Relaxed crystal structures

MgCd4O5 (R-3m), relaxed in r2SCAN:
{"group": "R-3m", "cell": {"a": 3.247, "c": 40.411}, "sites": [["Mg", "3a", 0, 0, 0], ["Cd", "6c", 0, 0, 0.2011], ["Cd", "6c", 0, 0, 0.3967], ["O", "6c", 0, 0, 0.0977], ["O", "6c", 0, 0, 0.3054], ["O", "3b", 0, 0, 0.5]]}
